Relaxed structures from a DFT study of an adlayer of OH on Cu(111)

They can include metastable forms and reference structures, such as a clean host or a free molecule. Learned potentials proposed many of the starting structures, and made any amorphous part.

A slab (Cu64HO), relaxed in rev-vdW-DF2 with the first 32 atoms held:
66
Lattice="10.2041 0 0 -5.102 8.837 0 0 0 22.5" pbc="T T F"
Cu 1.276 0.736 6
Cu 3.826 0.736 6
Cu 6.378 0.736 6
Cu 8.929 0.736 6
Cu 0 2.946 6
Cu 2.551 2.946 6
Cu 5.102 2.946 6
Cu 7.653 2.946 6
Cu -1.276 5.155 6
Cu 1.275 5.155 6
Cu 3.826 5.155 6
Cu 6.378 5.155 6
Cu -2.551 7.364 6
Cu 0 7.364 6
Cu 2.551 7.364 6
Cu 5.102 7.364 6
Cu 0 0 8.083
Cu 2.551 0 8.083
Cu 5.102 0 8.083
Cu 7.653 0 8.083
Cu -1.276 2.209 8.083
Cu 1.275 2.209 8.083
Cu 3.826 2.209 8.083
Cu 6.378 2.209 8.083
Cu -2.551 4.418 8.083
Cu 0 4.418 8.083
Cu 2.551 4.418 8.083
Cu 5.102 4.418 8.083
Cu -3.827 6.628 8.083
Cu -1.276 6.628 8.083
Cu 1.276 6.628 8.083
Cu 3.826 6.628 8.083
Cu -0.03 1.487 10.14
Cu 2.526 1.488 10.144
Cu 5.078 1.487 10.133
Cu 7.62 1.487 10.133
Cu -1.306 3.695 10.139
Cu 1.246 3.699 10.149
Cu 3.801 3.696 10.144
Cu -0.027 5.911 10.139
Cu 2.524 5.91 10.14
Cu 1.247 8.122 10.133
Cu 6.347 3.717 10.171
Cu -2.588 5.913 10.17
Cu 5.084 5.913 10.173
Cu -3.854 8.105 10.173
Cu -1.321 8.11 10.171
Cu 3.814 8.108 10.171
Cu 1.242 0.801 12.177
Cu 3.807 0.779 12.2
Cu 6.342 0.757 12.206
Cu 8.878 0.778 12.204
Cu 5.056 2.942 12.2
Cu 7.631 2.944 12.2
Cu -0.035 2.965 12.213
Cu 2.512 2.968 12.213
Cu -1.27 5.152 12.174
Cu 1.241 5.175 12.213
Cu 3.754 5.152 12.177
Cu -0.009 7.384 12.2
Cu 2.49 7.388 12.204
Cu 6.338 5.075 12.259
Cu -2.501 7.439 12.26
Cu 4.98 7.434 12.264
O 6.351 6.644 13.532
H 6.366 6.635 14.504

A slab (Cu64HO), relaxed in rev-vdW-DF2 with the first 32 atoms held:
66
Lattice="10.2041 0 0 -5.102 8.837 0 0 0 22.5" pbc="T T F"
Cu 1.276 0.736 6
Cu 3.826 0.736 6
Cu 6.378 0.736 6
Cu 8.929 0.736 6
Cu 0 2.946 6
Cu 2.551 2.946 6
Cu 5.102 2.946 6
Cu 7.653 2.946 6
Cu -1.276 5.155 6
Cu 1.275 5.155 6
Cu 3.826 5.155 6
Cu 6.378 5.155 6
Cu -2.551 7.364 6
Cu 0 7.364 6
Cu 2.551 7.364 6
Cu 5.102 7.364 6
Cu 0 0 8.083
Cu 2.551 0 8.083
Cu 5.102 0 8.083
Cu 7.653 0 8.083
Cu -1.276 2.209 8.083
Cu 1.275 2.209 8.083
Cu 3.826 2.209 8.083
Cu 6.378 2.209 8.083
Cu -2.551 4.418 8.083
Cu 0 4.418 8.083
Cu 2.551 4.418 8.083
Cu 5.102 4.418 8.083
Cu -3.827 6.628 8.083
Cu -1.276 6.628 8.083
Cu 1.276 6.628 8.083
Cu 3.826 6.628 8.083
Cu 2.525 1.488 10.147
Cu 5.071 1.488 10.147
Cu 3.798 3.702 10.137
Cu 2.522 5.908 10.134
Cu 5.072 5.909 10.136
Cu -3.858 8.116 10.137
Cu -1.304 8.12 10.147
Cu 1.249 8.116 10.139
Cu 3.797 8.118 10.134
Cu -0.03 1.505 10.164
Cu 7.624 1.503 10.165
Cu -1.304 3.699 10.181
Cu 1.233 3.692 10.164
Cu 6.364 3.692 10.164
Cu -2.566 5.899 10.164
Cu -0.041 5.902 10.165
Cu 1.254 0.742 12.204
Cu 6.327 0.741 12.2
Cu 8.892 0.713 12.18
Cu 3.79 0.758 12.215
Cu 2.535 2.962 12.204
Cu 5.045 2.965 12.203
Cu 1.277 5.199 12.18
Cu 3.79 5.176 12.206
Cu 6.304 5.197 12.18
Cu -2.596 7.404 12.203
Cu -0.029 7.406 12.2
Cu 2.518 7.383 12.205
Cu 5.066 7.385 12.205
Cu 0.028 2.929 12.264
Cu 7.552 2.918 12.268
Cu -1.302 5.256 12.268
O -1.321 3.708 13.578
H -1.332 3.714 14.551

A slab (Cu64H4O4), relaxed in rev-vdW-DF2 with the first 32 atoms held:
72
Lattice="10.2041 0 0 -5.102 8.837 0 0 0 22.5" pbc="T T F"
Cu 1.276 0.736 6
Cu 3.826 0.736 6
Cu 6.378 0.736 6
Cu 8.929 0.736 6
Cu 0 2.946 6
Cu 2.551 2.946 6
Cu 5.102 2.946 6
Cu 7.653 2.946 6
Cu -1.276 5.155 6
Cu 1.275 5.155 6
Cu 3.826 5.155 6
Cu 6.378 5.155 6
Cu -2.551 7.364 6
Cu 0 7.364 6
Cu 2.551 7.364 6
Cu 5.102 7.364 6
Cu 0 0 8.083
Cu 2.551 0 8.083
Cu 5.102 0 8.083
Cu 7.653 0 8.083
Cu -1.276 2.209 8.083
Cu 1.275 2.209 8.083
Cu 3.826 2.209 8.083
Cu 6.378 2.209 8.083
Cu -2.551 4.418 8.083
Cu 0 4.418 8.083
Cu 2.551 4.418 8.083
Cu 5.102 4.418 8.083
Cu -3.827 6.628 8.083
Cu -1.276 6.628 8.083
Cu 1.276 6.628 8.083
Cu 3.826 6.628 8.083
Cu 2.538 1.466 10.142
Cu 7.64 1.466 10.142
Cu -1.277 3.697 10.142
Cu 1.254 3.694 10.135
Cu 3.825 3.697 10.142
Cu 6.356 3.694 10.135
Cu -0.013 5.885 10.142
Cu 5.089 5.885 10.142
Cu -3.828 8.115 10.142
Cu -1.297 8.113 10.136
Cu 1.274 8.115 10.142
Cu 3.805 8.113 10.135
Cu -0.017 1.483 10.218
Cu 5.085 1.483 10.219
Cu -2.568 5.901 10.218
Cu 2.534 5.901 10.218
Cu 2.54 2.952 12.103
Cu 7.642 2.952 12.103
Cu -0.011 7.37 12.103
Cu 5.091 7.37 12.103
Cu 8.949 0.769 12.25
Cu -0.018 2.911 12.25
Cu 6.398 5.188 12.25
Cu -2.569 7.33 12.25
Cu 1.224 0.766 12.252
Cu 3.847 0.769 12.25
Cu 6.326 0.766 12.252
Cu 5.084 2.911 12.25
Cu -1.327 5.185 12.252
Cu 1.296 5.188 12.25
Cu 3.775 5.185 12.252
Cu 2.533 7.33 12.25
O 2.544 0.003 13.613
O 7.648 0.004 13.613
O -0.006 4.421 13.613
O 5.096 4.422 13.613
H 0.026 4.401 14.585
H 5.129 4.405 14.585
H -2.528 8.821 14.585
H 2.58 8.822 14.585

A slab (Cu64H4O4), relaxed in rev-vdW-DF2 with the first 32 atoms held:
72
Lattice="10.2041 0 0 -5.102 8.837 0 0 0 22.5" pbc="T T F"
Cu 1.276 0.736 6
Cu 3.826 0.736 6
Cu 6.378 0.736 6
Cu 8.929 0.736 6
Cu 0 2.946 6
Cu 2.551 2.946 6
Cu 5.102 2.946 6
Cu 7.653 2.946 6
Cu -1.276 5.155 6
Cu 1.275 5.155 6
Cu 3.826 5.155 6
Cu 6.378 5.155 6
Cu -2.551 7.364 6
Cu 0 7.364 6
Cu 2.551 7.364 6
Cu 5.102 7.364 6
Cu 0 0 8.083
Cu 2.551 0 8.083
Cu 5.102 0 8.083
Cu 7.653 0 8.083
Cu -1.276 2.209 8.083
Cu 1.275 2.209 8.083
Cu 3.826 2.209 8.083
Cu 6.378 2.209 8.083
Cu -2.551 4.418 8.083
Cu 0 4.418 8.083
Cu 2.551 4.418 8.083
Cu 5.102 4.418 8.083
Cu -3.827 6.628 8.083
Cu -1.276 6.628 8.083
Cu 1.276 6.628 8.083
Cu 3.826 6.628 8.083
Cu 1.262 3.678 10.137
Cu 6.364 3.678 10.137
Cu -2.564 5.912 10.143
Cu -0.016 5.913 10.137
Cu 2.538 5.912 10.143
Cu 5.086 5.913 10.137
Cu -0.012 1.484 10.163
Cu 2.54 1.479 10.159
Cu 5.09 1.484 10.163
Cu 7.642 1.479 10.159
Cu -1.289 3.676 10.178
Cu 3.813 3.675 10.178
Cu -3.842 8.109 10.192
Cu -1.288 8.109 10.156
Cu 1.26 8.109 10.192
Cu 3.814 8.109 10.156
Cu 1.26 0.672 12.197
Cu 6.362 0.671 12.197
Cu 3.823 0.787 12.182
Cu 8.925 0.787 12.182
Cu -0.05 3.016 12.247
Cu 2.574 3.015 12.243
Cu 5.052 3.016 12.247
Cu 7.676 3.015 12.243
Cu -1.294 5.158 12.169
Cu 1.259 5.174 12.154
Cu 3.808 5.158 12.169
Cu 6.361 5.174 12.154
Cu -2.588 7.303 12.259
Cu 0.001 7.309 12.255
Cu 2.514 7.303 12.259
Cu 5.103 7.309 12.255
O 1.271 2.154 13.557
O 6.373 2.154 13.557
O -1.301 8.187 13.603
O 3.802 8.188 13.603
H 1.299 2.146 14.53
H 6.399 2.146 14.53
H -1.313 8.194 14.575
H 3.79 8.195 14.575

A slab (Cu64H4O4), relaxed in rev-vdW-DF2 with the first 32 atoms held:
72
Lattice="10.2041 0 0 -5.102 8.837 0 0 0 22.5" pbc="T T F"
Cu 1.276 0.736 6
Cu 3.826 0.736 6
Cu 6.378 0.736 6
Cu 8.929 0.736 6
Cu 0 2.946 6
Cu 2.551 2.946 6
Cu 5.102 2.946 6
Cu 7.653 2.946 6
Cu -1.276 5.155 6
Cu 1.275 5.155 6
Cu 3.826 5.155 6
Cu 6.378 5.155 6
Cu -2.551 7.364 6
Cu 0 7.364 6
Cu 2.551 7.364 6
Cu 5.102 7.364 6
Cu 0 0 8.083
Cu 2.551 0 8.083
Cu 5.102 0 8.083
Cu 7.653 0 8.083
Cu -1.276 2.209 8.083
Cu 1.275 2.209 8.083
Cu 3.826 2.209 8.083
Cu 6.378 2.209 8.083
Cu -2.551 4.418 8.083
Cu 0 4.418 8.083
Cu 2.551 4.418 8.083
Cu 5.102 4.418 8.083
Cu -3.827 6.628 8.083
Cu -1.276 6.628 8.083
Cu 1.276 6.628 8.083
Cu 3.826 6.628 8.083
Cu 2.544 1.466 10.138
Cu 7.632 1.487 10.137
Cu 1.254 3.696 10.137
Cu 6.37 3.675 10.138
Cu -0.007 5.884 10.138
Cu 5.081 5.906 10.137
Cu -1.297 8.115 10.137
Cu 3.819 8.093 10.138
Cu 0.01 1.495 10.178
Cu 5.08 1.478 10.178
Cu -1.297 3.688 10.178
Cu 3.836 3.704 10.178
Cu -2.541 5.913 10.178
Cu 2.529 5.897 10.178
Cu -3.848 8.106 10.178
Cu 1.285 8.123 10.178
Cu 8.919 0.747 12.126
Cu 2.542 2.957 12.126
Cu 6.368 5.166 12.126
Cu -0.009 7.375 12.126
Cu 1.215 0.782 12.249
Cu 3.849 0.767 12.211
Cu 5.041 2.991 12.249
Cu 7.676 2.976 12.211
Cu -1.336 5.2 12.249
Cu 1.298 5.185 12.211
Cu 2.49 7.409 12.249
Cu 5.125 7.395 12.211
Cu 6.363 0.686 12.252
Cu -0.014 2.896 12.252
Cu 3.812 5.105 12.252
Cu -2.565 7.314 12.252
O 2.567 0.014 13.591
O 6.393 2.223 13.591
O 0.016 4.433 13.591
O 3.842 6.642 13.591
H 2.632 0.013 14.561
H 6.458 2.221 14.561
H 0.08 4.431 14.561
H 3.907 6.64 14.561

A slab (Cu64H4O4), relaxed in rev-vdW-DF2 with the first 32 atoms held:
72
Lattice="10.2041 0 0 -5.102 8.837 0 0 0 22.5" pbc="T T F"
Cu 1.276 0.736 6
Cu 3.826 0.736 6
Cu 6.378 0.736 6
Cu 8.929 0.736 6
Cu 0 2.946 6
Cu 2.551 2.946 6
Cu 5.102 2.946 6
Cu 7.653 2.946 6
Cu -1.276 5.155 6
Cu 1.275 5.155 6
Cu 3.826 5.155 6
Cu 6.378 5.155 6
Cu -2.551 7.364 6
Cu 0 7.364 6
Cu 2.551 7.364 6
Cu 5.102 7.364 6
Cu 0 0 8.083
Cu 2.551 0 8.083
Cu 5.102 0 8.083
Cu 7.653 0 8.083
Cu -1.276 2.209 8.083
Cu 1.275 2.209 8.083
Cu 3.826 2.209 8.083
Cu 6.378 2.209 8.083
Cu -2.551 4.418 8.083
Cu 0 4.418 8.083
Cu 2.551 4.418 8.083
Cu 5.102 4.418 8.083
Cu -3.827 6.628 8.083
Cu -1.276 6.628 8.083
Cu 1.276 6.628 8.083
Cu 3.826 6.628 8.083
Cu -0.007 1.499 10.141
Cu -1.274 3.697 10.143
Cu 2.534 5.885 10.131
Cu -3.834 8.106 10.111
Cu -1.283 8.115 10.145
Cu 1.244 8.115 10.137
Cu 3.819 8.107 10.107
Cu 2.558 1.485 10.192
Cu 5.084 1.49 10.197
Cu 7.621 1.483 10.171
Cu 1.26 3.688 10.164
Cu 3.821 3.687 10.173
Cu 6.381 3.686 10.172
Cu -2.578 5.877 10.183
Cu -0.024 5.909 10.197
Cu 5.089 5.881 10.167
Cu 2.568 7.401 12.12
Cu 1.249 0.706 12.192
Cu 8.948 0.696 12.167
Cu 6.458 0.758 12.244
Cu 0.025 2.87 12.229
Cu 2.523 2.88 12.245
Cu 5.117 2.934 12.227
Cu 7.686 2.903 12.194
Cu 1.226 5.209 12.203
Cu 3.819 5.26 12.2
Cu -0.028 7.336 12.239
Cu -2.61 7.376 12.161
Cu 5.094 7.403 12.18
Cu 3.739 0.748 12.261
Cu -1.319 5.229 12.256
Cu 6.342 5.213 12.299
O 5.116 0.04 13.569
O -1.263 3.723 13.582
O 2.515 4.41 13.57
O 5.75 3.999 13.789
H 4.997 4.341 14.305
H 5.115 0.054 14.541
H -1.585 3.695 14.5
H 2.308 4.405 14.521

A slab (Cu64H6O6), relaxed in rev-vdW-DF2 with the first 32 atoms held:
76
Lattice="10.2041 0 0 -5.102 8.837 0 0 0 22.5" pbc="T T F"
Cu 1.276 0.736 6
Cu 3.826 0.736 6
Cu 6.378 0.736 6
Cu 8.929 0.736 6
Cu 0 2.946 6
Cu 2.551 2.946 6
Cu 5.102 2.946 6
Cu 7.653 2.946 6
Cu -1.276 5.155 6
Cu 1.275 5.155 6
Cu 3.826 5.155 6
Cu 6.378 5.155 6
Cu -2.551 7.364 6
Cu 0 7.364 6
Cu 2.551 7.364 6
Cu 5.102 7.364 6
Cu 0 0 8.083
Cu 2.551 0 8.083
Cu 5.102 0 8.083
Cu 7.653 0 8.083
Cu -1.276 2.209 8.083
Cu 1.275 2.209 8.083
Cu 3.826 2.209 8.083
Cu 6.378 2.209 8.083
Cu -2.551 4.418 8.083
Cu 0 4.418 8.083
Cu 2.551 4.418 8.083
Cu 5.102 4.418 8.083
Cu -3.827 6.628 8.083
Cu -1.276 6.628 8.083
Cu 1.276 6.628 8.083
Cu 3.826 6.628 8.083
Cu 0 5.871 10.117
Cu -1.306 8.111 10.113
Cu 1.288 8.122 10.119
Cu -0.007 1.478 10.213
Cu 2.537 1.492 10.155
Cu 5.088 1.475 10.186
Cu 7.649 1.485 10.177
Cu -1.294 3.675 10.157
Cu 1.279 3.678 10.175
Cu 3.811 3.713 10.166
Cu 6.35 3.67 10.162
Cu -2.553 5.896 10.188
Cu 2.54 5.904 10.187
Cu 5.12 5.885 10.165
Cu -3.845 8.103 10.178
Cu 3.837 8.099 10.153
Cu -0.008 7.369 12.071
Cu 3.846 0.712 12.182
Cu 1.236 0.772 12.236
Cu 6.297 0.756 12.235
Cu 8.971 0.755 12.237
Cu -0.018 2.902 12.237
Cu 5.047 2.949 12.225
Cu 7.624 2.915 12.233
Cu 2.532 2.984 12.24
Cu 6.407 5.123 12.23
Cu -1.263 5.203 12.185
Cu 1.318 5.215 12.237
Cu 3.833 5.205 12.224
Cu -2.543 7.296 12.242
Cu 2.494 7.363 12.189
Cu 5.137 7.356 12.237
O 2.557 0.013 13.555
O 7.667 0.003 13.558
O -0.014 4.412 13.557
O 3.793 2.959 13.822
O 7.009 4 13.813
O 4.471 6.286 13.816
H 6.294 3.533 14.289
H 3.74 3.814 14.292
H 5.231 5.898 14.293
H 2.674 0.232 14.496
H -0.259 4.39 14.499
H 2.722 8.628 14.496

A slab (Cu64H6O6), relaxed in rev-vdW-DF2 with the first 32 atoms held:
76
Lattice="10.2041 0 0 -5.102 8.837 0 0 0 22.5" pbc="T T F"
Cu 1.276 0.736 6
Cu 3.826 0.736 6
Cu 6.378 0.736 6
Cu 8.929 0.736 6
Cu 0 2.946 6
Cu 2.551 2.946 6
Cu 5.102 2.946 6
Cu 7.653 2.946 6
Cu -1.276 5.155 6
Cu 1.275 5.155 6
Cu 3.826 5.155 6
Cu 6.378 5.155 6
Cu -2.551 7.364 6
Cu 0 7.364 6
Cu 2.551 7.364 6
Cu 5.102 7.364 6
Cu 0 0 8.083
Cu 2.551 0 8.083
Cu 5.102 0 8.083
Cu 7.653 0 8.083
Cu -1.276 2.209 8.083
Cu 1.275 2.209 8.083
Cu 3.826 2.209 8.083
Cu 6.378 2.209 8.083
Cu -2.551 4.418 8.083
Cu 0 4.418 8.083
Cu 2.551 4.418 8.083
Cu 5.102 4.418 8.083
Cu -3.827 6.628 8.083
Cu -1.276 6.628 8.083
Cu 1.276 6.628 8.083
Cu 3.826 6.628 8.083
Cu 5.079 1.482 10.125
Cu -2.576 5.9 10.145
Cu -0.004 5.901 10.142
Cu 2.551 5.883 10.149
Cu 5.095 5.888 10.134
Cu 1.273 8.095 10.116
Cu -0.003 1.494 10.164
Cu 2.522 1.472 10.179
Cu 7.687 1.485 10.155
Cu -1.283 3.707 10.167
Cu 1.261 3.686 10.221
Cu 3.816 3.676 10.162
Cu 6.386 3.667 10.202
Cu -3.826 8.108 10.197
Cu -1.29 8.113 10.185
Cu 3.824 8.094 10.162
Cu 6.39 0.758 12.098
Cu 3.806 0.707 12.226
Cu 8.893 0.688 12.222
Cu 5.161 2.942 12.226
Cu 1.268 5.142 12.235
Cu 3.776 5.124 12.19
Cu 6.372 5.119 12.196
Cu -1.293 5.204 12.157
Cu 5.103 7.344 12.194
Cu 2.553 7.395 12.187
Cu -0.003 7.46 12.178
Cu 1.258 0.764 12.262
Cu 7.648 2.924 12.295
Cu -0.022 3.024 12.262
Cu 2.481 2.981 12.252
Cu -2.551 7.392 12.289
O 3.828 2.234 13.567
O 5.088 5.872 13.577
O 1.285 6.638 13.605
O -0.032 0.565 13.749
O -1.287 3.083 13.843
O -1.885 6.194 13.804
H -0.251 1.384 14.246
H -1.393 3.957 14.271
H -1.111 6.577 14.261
H 3.844 2.212 14.54
H 5.3 6.021 14.515
H 1.576 6.65 14.535

A slab (Cu64H6O6), relaxed in rev-vdW-DF2 with the first 32 atoms held:
76
Lattice="10.2041 0 0 -5.102 8.837 0 0 0 22.5" pbc="T T F"
Cu 1.276 0.736 6
Cu 3.826 0.736 6
Cu 6.378 0.736 6
Cu 8.929 0.736 6
Cu 0 2.946 6
Cu 2.551 2.946 6
Cu 5.102 2.946 6
Cu 7.653 2.946 6
Cu -1.276 5.155 6
Cu 1.275 5.155 6
Cu 3.826 5.155 6
Cu 6.378 5.155 6
Cu -2.551 7.364 6
Cu 0 7.364 6
Cu 2.551 7.364 6
Cu 5.102 7.364 6
Cu 0 0 8.083
Cu 2.551 0 8.083
Cu 5.102 0 8.083
Cu 7.653 0 8.083
Cu -1.276 2.209 8.083
Cu 1.275 2.209 8.083
Cu 3.826 2.209 8.083
Cu 6.378 2.209 8.083
Cu -2.551 4.418 8.083
Cu 0 4.418 8.083
Cu 2.551 4.418 8.083
Cu 5.102 4.418 8.083
Cu -3.827 6.628 8.083
Cu -1.276 6.628 8.083
Cu 1.276 6.628 8.083
Cu 3.826 6.628 8.083
Cu 2.545 1.454 10.115
Cu -1.31 3.68 10.147
Cu 1.235 3.696 10.117
Cu 3.837 3.693 10.122
Cu -0.002 5.907 10.143
Cu -3.855 8.096 10.147
Cu 1.282 8.109 10.131
Cu -0.016 1.478 10.182
Cu 5.093 1.481 10.201
Cu 7.649 1.476 10.225
Cu 6.361 3.682 10.159
Cu -2.554 5.902 10.166
Cu 2.559 5.871 10.2
Cu 5.104 5.892 10.221
Cu -1.279 8.102 10.15
Cu 3.813 8.099 10.155
Cu 2.497 2.946 12.054
Cu 1.251 0.792 12.174
Cu 3.819 0.778 12.222
Cu -0.051 2.897 12.212
Cu 5.019 2.909 12.24
Cu -1.272 5.211 12.166
Cu 1.299 5.154 12.225
Cu 6.404 5.181 12.232
Cu -2.583 7.33 12.197
Cu 2.539 7.301 12.191
Cu -0.031 7.37 12.176
Cu 8.897 0.739 12.276
Cu 6.338 0.755 12.259
Cu 7.584 2.896 12.273
Cu 3.799 5.113 12.307
Cu 5.052 7.308 12.258
O -0.078 4.363 13.569
O 1.23 8.069 13.623
O -2.634 8.79 13.56
O 7.167 4.14 13.759
O 4.52 8.474 13.786
O 4.399 3.965 13.87
H 6.328 3.937 14.233
H 3.787 8.125 14.328
H 3.671 3.568 14.382
H -0.604 4.315 14.39
H -3.05 8.71 14.438
H 0.987 8.045 14.566

A slab (Cu64H6O6), relaxed in rev-vdW-DF2 with the first 32 atoms held:
76
Lattice="10.2041 0 0 -5.102 8.837 0 0 0 22.5" pbc="T T F"
Cu 1.276 0.736 6
Cu 3.826 0.736 6
Cu 6.378 0.736 6
Cu 8.929 0.736 6
Cu 0 2.946 6
Cu 2.551 2.946 6
Cu 5.102 2.946 6
Cu 7.653 2.946 6
Cu -1.276 5.155 6
Cu 1.275 5.155 6
Cu 3.826 5.155 6
Cu 6.378 5.155 6
Cu -2.551 7.364 6
Cu 0 7.364 6
Cu 2.551 7.364 6
Cu 5.102 7.364 6
Cu 0 0 8.083
Cu 2.551 0 8.083
Cu 5.102 0 8.083
Cu 7.653 0 8.083
Cu -1.276 2.209 8.083
Cu 1.275 2.209 8.083
Cu 3.826 2.209 8.083
Cu 6.378 2.209 8.083
Cu -2.551 4.418 8.083
Cu 0 4.418 8.083
Cu 2.551 4.418 8.083
Cu 5.102 4.418 8.083
Cu -3.827 6.628 8.083
Cu -1.276 6.628 8.083
Cu 1.276 6.628 8.083
Cu 3.826 6.628 8.083
Cu 5.065 1.484 10.14
Cu -1.289 3.687 10.146
Cu 1.266 8.091 10.118
Cu -0.006 1.487 10.158
Cu 2.542 1.481 10.172
Cu 7.665 1.492 10.159
Cu 1.284 3.678 10.207
Cu 3.823 3.698 10.16
Cu 6.353 3.682 10.197
Cu -2.579 5.895 10.222
Cu -0.019 5.876 10.153
Cu 2.555 5.89 10.156
Cu 5.102 5.918 10.159
Cu -3.816 8.11 10.15
Cu -1.278 8.09 10.151
Cu 3.814 8.116 10.159
Cu 6.368 0.744 12.115
Cu 3.856 0.682 12.194
Cu 1.3 0.811 12.184
Cu 8.839 0.785 12.238
Cu 0.03 2.957 12.215
Cu 1.293 5.117 12.214
Cu -1.296 5.184 12.22
Cu 3.814 5.222 12.183
Cu -0.005 7.366 12.16
Cu 2.571 7.425 12.19
Cu 5.119 7.379 12.173
Cu 5.099 2.881 12.263
Cu 7.583 2.921 12.256
Cu 2.559 2.964 12.279
Cu 6.361 5.165 12.29
Cu -2.542 7.348 12.277
O 0.026 0.031 13.526
O -1.28 3.69 13.594
O 1.325 6.609 13.578
O 3.813 2.804 13.839
O 5.03 5.307 13.757
O -1.913 8.522 13.826
H 4.809 4.473 14.229
H 3.713 1.934 14.278
H -1.209 8.082 14.339
H 1.537 6.505 14.523
H -4.861 8.725 14.465
H -1.298 3.723 14.566

A slab (Cu64H8O8), relaxed in rev-vdW-DF2 with the first 32 atoms held:
80
Lattice="10.2041 0 0 -5.102 8.837 0 0 0 22.5" pbc="T T F"
Cu 1.276 0.736 6
Cu 3.826 0.736 6
Cu 6.378 0.736 6
Cu 8.929 0.736 6
Cu 0 2.946 6
Cu 2.551 2.946 6
Cu 5.102 2.946 6
Cu 7.653 2.946 6
Cu -1.276 5.155 6
Cu 1.275 5.155 6
Cu 3.826 5.155 6
Cu 6.378 5.155 6
Cu -2.551 7.364 6
Cu 0 7.364 6
Cu 2.551 7.364 6
Cu 5.102 7.364 6
Cu 0 0 8.083
Cu 2.551 0 8.083
Cu 5.102 0 8.083
Cu 7.653 0 8.083
Cu -1.276 2.209 8.083
Cu 1.275 2.209 8.083
Cu 3.826 2.209 8.083
Cu 6.378 2.209 8.083
Cu -2.551 4.418 8.083
Cu 0 4.418 8.083
Cu 2.551 4.418 8.083
Cu 5.102 4.418 8.083
Cu -3.827 6.628 8.083
Cu -1.276 6.628 8.083
Cu 1.276 6.628 8.083
Cu 3.826 6.628 8.083
Cu 5.077 1.476 10.138
Cu 7.664 1.484 10.144
Cu -1.274 3.715 10.149
Cu -2.576 5.895 10.138
Cu 0.011 5.903 10.144
Cu 1.277 8.133 10.149
Cu -0.012 1.491 10.155
Cu 2.513 1.467 10.165
Cu 1.274 3.668 10.191
Cu 3.82 3.672 10.187
Cu 6.37 3.685 10.171
Cu 2.539 5.909 10.155
Cu 5.064 5.886 10.165
Cu -3.833 8.09 10.187
Cu -1.283 8.103 10.171
Cu 3.825 8.086 10.191
Cu 1.218 0.732 12.223
Cu 3.77 0.703 12.187
Cu 8.879 0.726 12.194
Cu 6.376 0.811 12.165
Cu 7.677 3.022 12.179
Cu 1.226 5.144 12.194
Cu 6.321 5.121 12.187
Cu -1.277 5.229 12.165
Cu 3.769 5.15 12.223
Cu 0.024 7.441 12.179
Cu 2.507 2.908 12.27
Cu -0.032 3.003 12.25
Cu 5.103 2.965 12.254
Cu 5.058 7.327 12.27
Cu -2.55 7.384 12.254
Cu 2.519 7.421 12.25
O -0.074 0.523 13.694
O 3.076 1.701 13.722
O 2.477 4.942 13.694
O 5.627 6.12 13.722
O 5.907 1.88 13.797
O -1.355 3.087 13.813
O -1.747 6.299 13.797
O 1.196 7.505 13.813
H 6.685 2.279 14.239
H -0.968 6.698 14.239
H -0.181 1.301 14.281
H 3.839 1.996 14.265
H -1.387 3.957 14.261
H 2.37 5.72 14.281
H 6.39 6.414 14.265
H 1.164 8.376 14.261

A slab (Cu64H8O8), relaxed in rev-vdW-DF2 with the first 32 atoms held:
80
Lattice="10.2041 0 0 -5.102 8.837 0 0 0 22.5" pbc="T T F"
Cu 1.276 0.736 6
Cu 3.826 0.736 6
Cu 6.378 0.736 6
Cu 8.929 0.736 6
Cu 0 2.946 6
Cu 2.551 2.946 6
Cu 5.102 2.946 6
Cu 7.653 2.946 6
Cu -1.276 5.155 6
Cu 1.275 5.155 6
Cu 3.826 5.155 6
Cu 6.378 5.155 6
Cu -2.551 7.364 6
Cu 0 7.364 6
Cu 2.551 7.364 6
Cu 5.102 7.364 6
Cu 0 0 8.083
Cu 2.551 0 8.083
Cu 5.102 0 8.083
Cu 7.653 0 8.083
Cu -1.276 2.209 8.083
Cu 1.275 2.209 8.083
Cu 3.826 2.209 8.083
Cu 6.378 2.209 8.083
Cu -2.551 4.418 8.083
Cu 0 4.418 8.083
Cu 2.551 4.418 8.083
Cu 5.102 4.418 8.083
Cu -3.827 6.628 8.083
Cu -1.276 6.628 8.083
Cu 1.276 6.628 8.083
Cu 3.826 6.628 8.083
Cu 6.403 3.669 10.142
Cu -0.022 5.909 10.145
Cu -1.295 8.097 10.15
Cu 1.284 8.088 10.15
Cu 3.834 8.118 10.148
Cu 0.022 1.497 10.231
Cu 2.545 1.484 10.15
Cu 5.091 1.471 10.166
Cu 7.639 1.457 10.166
Cu -1.261 3.68 10.176
Cu 1.261 3.676 10.175
Cu 3.845 3.698 10.157
Cu -2.587 5.894 10.152
Cu 2.544 5.874 10.172
Cu 5.067 5.894 10.17
Cu -3.823 8.109 10.211
Cu 2.585 2.954 12.146
Cu 3.824 0.749 12.178
Cu 6.382 0.733 12.243
Cu 8.955 0.666 12.2
Cu 5.162 2.895 12.199
Cu 7.64 2.934 12.187
Cu -1.344 5.15 12.16
Cu 6.31 5.141 12.17
Cu 1.222 5.212 12.173
Cu -0.001 7.368 12.191
Cu 2.526 7.375 12.163
Cu 5.171 7.399 12.226
Cu 1.306 0.75 12.305
Cu 3.77 5.097 12.327
Cu -2.563 7.316 12.272
Cu 0.069 3.005 12.414
O 3.823 6.779 13.546
O 8.815 2.092 13.559
O 5.949 3.971 13.736
O 0.605 8.447 13.733
O 2.659 0.796 13.782
O -1.936 6.137 13.79
O 3.188 3.728 13.87
O 0.589 4.467 13.861
H 2.746 1.689 14.186
H 2.355 4.101 14.249
H 5.089 4.071 14.212
H -2.668 5.672 14.245
H -0.143 4.989 14.253
H -0.154 8.771 14.261
H 8.686 2.122 14.523
H 3.696 6.82 14.51
